Relaxed crystal structures

BaMo(PO4)2 (P-1), relaxed in r2SCAN+U:
{"group": "P-1", "cell": {"a": 4.881, "b": 4.901, "c": 7.862, "alpha": 85.58, "beta": 86.2, "gamma": 65.49}, "sites": [["Ba", "1a", 0, 0, 0], ["Mo", "1b", 0, 0, 0.5], ["P", "2i", 0.3691, 0.3729, 0.2896], ["O", "2i", 0.2295, 0.2437, 0.4383], ["O", "2i", 0.2504, 0.714, 0.3097], ["O", "2i", 0.2833, 0.7744, 0.6886], ["O", "2i", 0.3079, 0.3168, 0.1127]]}

RaMo(PO4)2 (P-1), relaxed in r2SCAN+U:
{"group": "P-1", "cell": {"a": 4.917, "b": 4.949, "c": 8.04, "alpha": 85.49, "beta": 86.09, "gamma": 64.95}, "sites": [["Ra", "1a", 0, 0, 0], ["Mo", "1b", 0, 0, 0.5], ["P", "2i", 0.3681, 0.3722, 0.2948], ["O", "2i", 0.2257, 0.2424, 0.4368], ["O", "2i", 0.2511, 0.7105, 0.3158], ["O", "2i", 0.2855, 0.7781, 0.683], ["O", "2i", 0.3105, 0.3207, 0.12]]}

KMo(PO4)2 (C2/m), relaxed in r2SCAN+U:
{"group": "C2/m", "cell": {"a": 8.266, "b": 5.262, "c": 7.959, "beta": 94.24}, "sites": [["K", "2a", 0, 0, 0], ["Mo", "2c", 0, 0, 0.5], ["P", "4i", 0.3658, 0, 0.7024], ["O", "4i", 0.2314, 0, 0.5532], ["O", "4i", 0.3069, 0, 0.8729], ["O", "8j", 0.0268, 0.2627, 0.3287]]}

KMo(AsO4)2 (C2/m), relaxed in r2SCAN+U:
{"group": "C2/m", "cell": {"a": 8.396, "b": 5.479, "c": 8, "beta": 94.5}, "sites": [["K", "2a", 0, 0, 0], ["Mo", "2c", 0, 0, 0.5], ["As", "4i", 0.3688, 0, 0.7036], ["O", "4i", 0.2319, 0, 0.5324], ["O", "4i", 0.3059, 0, 0.8903], ["O", "8j", 0.0114, 0.2516, 0.3268]]}
